Relaxed structures: amorphous Ge18Te82

A learned potential made each cell by melting and quenching, and set its density. DFT then relaxed only the atoms.

A cell of the glass (Ge14Te65), relaxed in r2SCAN-D3:
79
Lattice="14.1695 0 0 0 14.1695 0 0 0 14.1695" pbc="T T T"
Te 7.332 4.024 0.235
Te 10.396 0.683 0.319
Te 12.142 11.811 0.472
Te 5.064 6.042 0.558
Te 11.303 9.261 0.871
Te 2.14 11.932 1.058
Te 3.459 3.433 1.717
Te 3.44 8.06 1.769
Te 7.219 12.487 1.755
Ge 6.599 0.827 2.112
Te 14.082 5.036 2.099
Te 11.236 5.908 2.223
Te 7.762 9.185 2.36
Te 8.309 6.527 2.861
Te 11.776 1.956 3.193
Te 9.505 12.505 3.304
Te 0.39 1.784 3.416
Ge 5.308 8.814 3.376
Te 4.432 1.59 3.592
Te 8.514 1.718 3.675
Te 0.169 13.189 3.934
Te 4.253 11.007 4.248
Ge 11.237 4.318 4.289
Ge 0.458 6.205 4.342
Te 0.466 8.843 4.33
Te 11.952 9.168 4.605
Te 6.711 3.567 4.782
Te 2.867 5.46 5.159
Te 8.612 10.481 5.164
Te 6.135 7.405 5.45
Te 12.097 13.228 5.566
Te 6.433 13.889 5.835
Te 9.252 4.181 6.014
Ge 6.094 11.343 6.044
Te 12.975 5.132 6.082
Te 3.633 7.662 6.669
Te 3.151 13.614 6.874
Te 9.92 7.136 7.23
Te 11.823 9.268 7.442
Te 9.571 11.728 7.648
Te 3.111 3.407 7.732
Te 8.257 0.053 7.899
Te 13.299 12.235 7.882
Te 0.782 0.246 7.966
Te 5.794 3.747 8.091
Te 5.567 10.66 8.561
Te 7.826 7.856 8.828
Te 0.451 7.233 9.076
Te 4.51 13.176 9.232
Ge 11.785 5.377 9.431
Te 13.287 2.979 9.559
Te 9.455 3.893 9.737
Te 1.712 10.524 9.956
Te 3.301 2.023 10.304
Te 2.852 6.34 10.3
Te 10.946 13.761 10.422
Ge 7.947 5.844 10.509
Te 11.733 9.784 10.709
Te 5.664 4.591 10.907
Ge 13.435 7.923 11.345
Te 0.722 12.663 11.282
Ge 1.053 2.895 11.401
Ge 11.926 1.763 11.557
Te 6.912 0.391 11.738
Te 4.008 10.018 11.701
Te 12.012 5.874 12.133
Te 8.225 11.087 12.39
Ge 9.262 13.521 12.422
Te 1.721 5.182 12.51
Ge 10.096 9.313 12.678
Te 9.859 2.892 12.843
Te 8.939 6.847 12.859
Te 13.973 1.463 13.236
Te 6.346 8.052 13.174
Te 0.732 8.689 13.344
Te 4.135 12.255 13.283
Ge 0.307 11.274 13.491
Te 3.669 1.614 13.837
Ge 6.285 1.715 13.928

A cell of the glass (Ge15Te67), relaxed in r2SCAN-D3:
82
Lattice="14.338 0 0 0 14.338 0 0 0 14.338" pbc="T T T"
Te 11.018 3.002 0.066
Te 1.355 8.205 0.317
Te 13.078 13.399 0.593
Te 5.948 6.408 0.754
Te 12.52 7.593 0.774
Te 7.033 2.362 1.091
Te 11.021 10.65 1.245
Ge 1.084 14.069 1.723
Ge 4.584 1.372 1.782
Te 2.517 11.901 1.799
Te 8.704 9.325 1.923
Te 3.626 3.804 2.155
Te 0.17 6.345 2.184
Te 10.406 6.489 2.296
Te 4.951 9.046 2.723
Te 0.501 10.141 2.783
Te 12.27 4.487 3.096
Te 8.947 13.199 3.449
Te 4.628 14.082 3.816
Te 3.284 7.256 4.002
Te 1.667 3.447 4.06
Ge 8.459 10.69 4.144
Ge 1.007 0.696 4.234
Te 13.267 12.62 4.342
Te 7.133 6.136 4.356
Te 12.685 0.993 4.674
Te 8.608 3.874 4.676
Ge 1.51 8.985 4.901
Te 6.052 10.35 5.077
Te 6.126 1.351 5.502
Te 11.104 4.572 5.652
Te 13.67 7.87 5.76
Ge 8.231 14.093 5.796
Te 10.323 10.529 5.957
Te 3.862 4.951 6.316
Te 2.487 10.849 6.404
Ge 0.222 12.122 6.648
Te 9.731 7.999 6.895
Te 6.17 6.496 6.959
Te 14.262 4.035 7.056
Te 10.098 0.893 7.215
Te 1.298 0.041 7.389
Te 7.432 12.083 7.353
Ge 0.136 6.537 7.85
Te 4.029 2.725 8.042
Te 4.985 13.255 8.059
Te 7.051 3.59 8.396
Te 12.826 11.209 8.404
Te 2.585 7.192 8.463
Te 9.626 4.823 8.732
Te 8.159 1.148 9.277
Te 12.994 3.004 9.263
Te 8.96 9 9.418
Ge 0.065 0.839 9.62
Te 12.728 6.997 9.702
Ge 13.653 9.407 10.106
Te 4.719 11.355 10.086
Ge 8.63 6.596 10.334
Te 2.832 3.681 10.354
Te 1.877 9.019 10.509
Te 5.977 6.244 10.886
Te 12.357 14.26 10.898
Te 2.19 1.036 11.127
Te 9.018 12.511 11.16
Ge 6.411 12.603 11.615
Te 5.88 0.857 11.728
Te 1.646 12.35 11.818
Te 9.736 2.514 11.951
Te 12.417 10.142 12.292
Ge 13.556 12.539 12.512
Te 1.58 6.248 12.556
Te 9.649 6.592 12.71
Te 8.53 9.118 12.753
Ge 6.166 7.928 12.942
Te 12.839 4.572 13.058
Te 4.322 9.783 13.101
Ge 8 1.054 13.263
Te 6.228 4.227 13.291
Te 9.272 13.079 13.867
Te 6.291 11.535 14.015
Te 1.004 3.943 14.068
Te 3.225 0.067 14.321

A cell of the glass (Ge14Te65), relaxed in r2SCAN-D3:
79
Lattice="14.1695 0 0 0 14.1695 0 0 0 14.1695" pbc="T T T"
Te 5.804 5.359 0.072
Te 0.254 6.994 0.196
Te 1.877 12.787 0.179
Te 1.297 4.209 0.289
Te 12.881 0.092 0.489
Te 10.701 9.307 0.729
Te 11.879 4.193 1.019
Te 2.672 8.083 0.953
Ge 4.244 1.783 1.134
Te 6.815 1.818 1.181
Ge 3.7 4.188 1.177
Te 9.424 12.83 1.248
Te 5.49 11.701 1.274
Te 10.56 1.332 1.387
Te 9.641 6.201 1.727
Te 7.427 8.014 2.146
Ge 7.166 13.554 2.201
Te 0.07 10.524 2.865
Te 14.073 13.367 2.869
Te 3.313 0.71 3.298
Te 8.405 4.164 3.277
Te 4.754 9.992 3.383
Ge 12.537 4.418 3.466
Te 11.099 9.803 3.483
Te 3.888 4.993 3.652
Te 13.941 6.602 3.798
Te 8.361 9.98 3.872
Te 13.963 2.346 4.174
Ge 4.236 2.679 4.729
Ge 10.414 4.606 4.816
Te 2.472 10.705 4.753
Te 11.118 13.376 4.787
Te 6.807 13.665 4.824
Te 6.753 2.166 5.381
Ge 12.305 1.276 5.906
Te 10.384 6.947 6.021
Ge 13.051 6.775 6.23
Te 12.431 11.406 6.25
Te 5.967 5.924 6.431
Te 6.445 10.225 6.66
Te 0.736 12.88 6.671
Te 10.239 2.761 6.758
Te 2.937 2.742 6.969
Te 3.298 6.875 6.987
Te 3.608 0.038 7.231
Te 0.22 8.835 7.171
Te 13.827 4.697 7.625
Te 8.274 11.956 7.67
Te 3.97 10.902 7.755
Te 13.526 0.632 8.116
Ge 11.501 4.259 8.705
Te 6.921 5.717 8.989
Te 10.416 6.634 9.062
Te 9.775 10.132 9.103
Te 3.695 8.17 9.338
Te 6.842 1.636 9.413
Ge 4.622 0.296 9.659
Te 13.57 8.608 9.829
Te 12.929 11.236 10.144
Te 10.106 0.097 10.2
Te 5.143 4.035 10.274
Te 1.415 12.061 10.27
Te 5.067 12.035 10.401
Ge 11.445 3.427 11.061
Te 2.981 5.925 11.121
Te 2.928 1.599 11.225
Te 12.343 1.046 11.506
Ge 8.214 1.259 11.795
Te 13.192 5.198 11.795
Te 9.232 10.226 11.848
Te 9.093 3.867 11.918
Te 11.193 7.102 11.909
Te 7.911 7.869 12.275
Te 5.422 9.172 12.419
Te 2.102 10.678 12.539
Te 6.004 13.401 12.8
Ge 4.156 7.066 13.195
Ge 3.674 0.3 13.374
Te 13.256 9.989 14.158

A cell of the glass (Ge15Te67), relaxed in r2SCAN-D3:
82
Lattice="14.338 0 0 0 14.338 0 0 0 14.338" pbc="T T T"
Te 0.459 3.444 0.667
Te 3.301 0.013 0.753
Te 2.499 9.676 0.811
Ge 9.248 6.104 1.044
Te 10.518 12.396 1.113
Te 7.71 8.2 1.542
Te 7.45 14.236 1.538
Te 5.359 1.636 1.613
Te 3.986 5.75 1.561
Te 11.746 6.405 1.716
Te 14.297 11.764 1.754
Te 8.196 3.956 2.116
Te 12.601 13.965 2.279
Te 3.908 12.344 2.531
Ge 2.731 7.802 2.626
Te 10.857 10.193 2.732
Te 10.578 2.922 2.867
Ge 0.839 4.387 3.069
Te 0.388 6.939 3.404
Te 3.352 4.066 3.634
Te 1.493 11.695 4.017
Te 0.745 0.64 4.415
Te 8.661 10.263 4.408
Te 4.13 8.91 4.518
Te 10.494 14.269 4.801
Te 13.801 3.124 4.883
Te 6.622 13.159 5.019
Te 4.14 0.132 5.089
Te 9.387 6.276 5.128
Te 11.732 7.848 5.426
Te 7.324 2.817 5.585
Te 10.573 3.88 5.566
Te 12.08 12.3 5.961
Te 0.016 9.805 6.117
Ge 8.266 0.434 6.235
Te 6.104 6.821 6.508
Ge 2.433 8.875 6.603
Te 4.885 2.309 6.702
Ge 13.917 14.028 6.65
Te 10.001 9.509 6.811
Te 6.512 9.471 7.32
Te 3.995 11.051 7.445
Te 3.077 6.582 7.739
Te 12.37 1.285 7.968
Te 13.29 5.304 8.003
Te 1.742 2.345 8.104
Te 1.046 12.564 8.34
Te 7.512 5.49 8.506
Te 8.082 0.319 8.89
Ge 0.971 6.488 9.242
Te 7.633 11.999 9.297
Te 11.359 11.706 9.447
Ge 13.83 2.91 9.55
Te 0.078 8.911 9.585
Ge 1.967 0.274 9.684
Te 3.896 3.974 9.722
Te 10.285 7.847 9.695
Ge 5.016 11.994 9.809
Te 10.262 3.492 9.9
Ge 11.709 5.673 10.082
Te 4.496 0.162 10.217
Te 5.988 5.725 10.767
Te 1.692 4.952 11.262
Ge 11.039 9.848 11.308
Te 11.075 13.684 11.341
Te 7.184 8.855 11.552
Te 0.738 1.073 11.895
Te 4.533 10.509 11.887
Ge 0.698 9.458 12.037
Te 1.998 11.756 12.078
Te 13.177 6.094 12.213
Te 6.999 2.559 12.357
Ge 9.345 3.669 12.366
Te 13.494 13.251 12.587
Te 9.305 6.207 12.783
Te 9.024 10.435 12.908
Te 8.048 0.138 13.071
Te 12.758 9.89 13.284
Te 1.944 7.572 13.367
Te 11.103 2.389 13.818
Te 5.975 7.705 13.898
Ge 12.54 4.561 14.314

A cell of the glass (Ge14Te65), relaxed in r2SCAN-D3:
79
Lattice="14.1695 0 0 0 14.1695 0 0 0 14.1695" pbc="T T T"
Te 2.16 4.282 0.034
Te 9.166 2.954 0.057
Te 13.352 12.901 0.111
Te 10.633 0.576 0.185
Te 7.181 6.849 1.032
Te 3.537 7.51 0.964
Ge 10.368 8.638 0.98
Te 1.628 11.717 0.955
Te 6.905 2.006 1.349
Te 12.84 9.24 1.336
Ge 12.213 2.174 1.51
Te 8.99 10.745 1.74
Te 14.127 5.214 1.911
Te 6.201 12.658 2.054
Te 3.984 4.037 2.229
Te 9.677 6.471 2.242
Te 4.439 9.817 2.198
Te 0.347 1.125 2.271
Ge 6.994 9.143 2.342
Te 4.012 0.131 2.504
Te 8.143 0.224 3.105
Te 10.738 2.848 3.564
Te 11.51 12.432 3.78
Te 2.252 4.979 4.105
Te 12.442 6.719 4.175
Ge 0.789 2.736 4.384
Te 1.562 11.259 4.444
Te 7.881 4.726 4.542
Te 5.96 2.743 4.732
Ge 12.755 4.079 4.684
Ge 3.154 13.266 4.749
Te 5.855 6.636 4.851
Te 7.494 8.799 4.877
Te 13.295 14.123 5.309
Te 10.007 11.49 5.839
Te 5.277 12.293 5.919
Te 2.039 1.105 6.129
Te 10.794 7.215 6.415
Te 4.534 3.82 6.889
Te 11.326 3.659 7.159
Te 11.685 9.715 7.151
Te 1.36 11.264 7.275
Te 8.484 0.293 7.511
Te 1.309 4.688 7.621
Te 4.145 8.418 7.598
Te 0.077 7.142 7.884
Ge 3.982 11.138 7.877
Te 12.759 13.612 7.967
Ge 10.83 1.189 8.243
Te 7.719 10.473 8.218
Te 4.635 1.583 8.495
Te 7.907 4.313 8.799
Te 8.178 7.852 8.836
Ge 7.158 1.826 9.142
Ge 2.027 8.172 9.248
Ge 12.214 4.007 9.652
Te 5.432 5.219 9.84
Te 0.543 3.285 9.87
Ge 5.723 7.964 9.917
Te 5.015 12.536 10.094
Te 1.1 10.35 10.272
Te 11.862 6.479 10.388
Te 10.762 2.126 10.703
Ge 7.248 11.21 10.696
Te 2.5 6.532 11.241
Te 11.095 10.092 11.481
Te 7.05 0.818 11.599
Te 8.957 12.995 11.616
Te 13.794 13.494 11.652
Te 9.622 5.999 12.008
Te 2.106 0.493 12.058
Te 6.2 4.876 12.534
Te 7.043 9.293 12.549
Te 13.577 9.29 12.724
Ge 9.571 8.49 12.798
Te 2.63 8.877 12.812
Te 3.277 12.338 12.924
Te 4.378 2.888 12.99
Te 12.508 4.14 14.039

A cell of the glass (Ge14Te64), relaxed in r2SCAN-D3:
78
Lattice="14.1061 0 0 0 14.1061 0 0 0 14.1061" pbc="T T T"
Te 11.984 6.441 0.019
Te 1.961 11.42 0.238
Te 1.64 5.297 0.5
Te 1.667 8.46 0.489
Te 11.208 0.931 0.629
Ge 7.809 6.496 0.762
Ge 6.263 10.315 0.856
Te 5.433 5.412 1.001
Te 6.378 1.133 1.431
Te 12.255 10.514 1.469
Te 13.829 0.497 1.632
Te 8.242 8.854 1.74
Te 9.162 12.259 2.119
Te 9.49 5.22 2.29
Ge 13.962 5.9 2.442
Ge 5.631 3.299 2.637
Te 4.963 11.241 2.9
Ge 3.167 9.071 3.016
Te 3.054 3.094 3.178
Te 13.197 3.424 3.378
Te 3.02 0.402 3.607
Te 11.845 8.785 3.58
Te 8.082 0.053 3.906
Te 12.281 13.229 4.001
Te 1.567 10.906 4.09
Te 5.803 7.073 4.243
Ge 8.009 5.69 4.419
Te 1.555 6.783 4.442
Te 10.644 1.159 4.499
Ge 0.073 8.89 4.771
Te 6.955 3.358 4.983
Te 11.648 4.911 5.197
Te 7.306 10.768 5.376
Te 4.799 0.423 5.775
Te 0.603 2.297 6.05
Te 9.295 7.026 6.267
Te 3.809 4.564 6.657
Ge 5.295 6.694 6.766
Te 13.837 12.093 6.892
Te 3.639 8.669 7.126
Te 9.505 10.703 7.141
Ge 13.046 3.947 7.195
Ge 5.441 10.563 7.222
Te 13.616 9.317 7.318
Te 3.963 12.726 7.588
Te 7.471 6.172 8.231
Te 14.098 6.161 8.269
Te 1.42 1.044 8.52
Ge 2.356 5.168 8.704
Te 12.013 13.06 8.656
Te 7.876 2.256 8.983
Te 11.623 2.756 9.023
Te 8.271 12.083 9.161
Te 5.139 2.303 9.494
Te 6.449 10.087 9.583
Te 10.931 5.229 9.975
Te 11.27 8.923 10.107
Te 1.856 3.129 10.264
Te 1.515 9.59 10.535
Te 5.703 4.817 10.644
Te 3.396 6.422 10.758
Te 13.712 13.648 10.803
Te 8.868 0.823 11.118
Te 4.674 12.505 11.344
Te 13.147 5.717 11.676
Ge 13.221 9.753 11.716
Te 9.391 9.157 12.097
Te 8.481 6.508 12.341
Ge 3.265 10.551 12.325
Te 12.203 12.047 12.515
Te 2.996 0.146 12.787
Te 12.122 2.885 13.025
Te 9.103 2.729 13.079
Te 5.129 8.832 13.112
Te 4.929 2.033 13.26
Te 7.582 12.36 13.928
Te 0.816 2.555 13.977
Ge 13.23 8.706 13.961
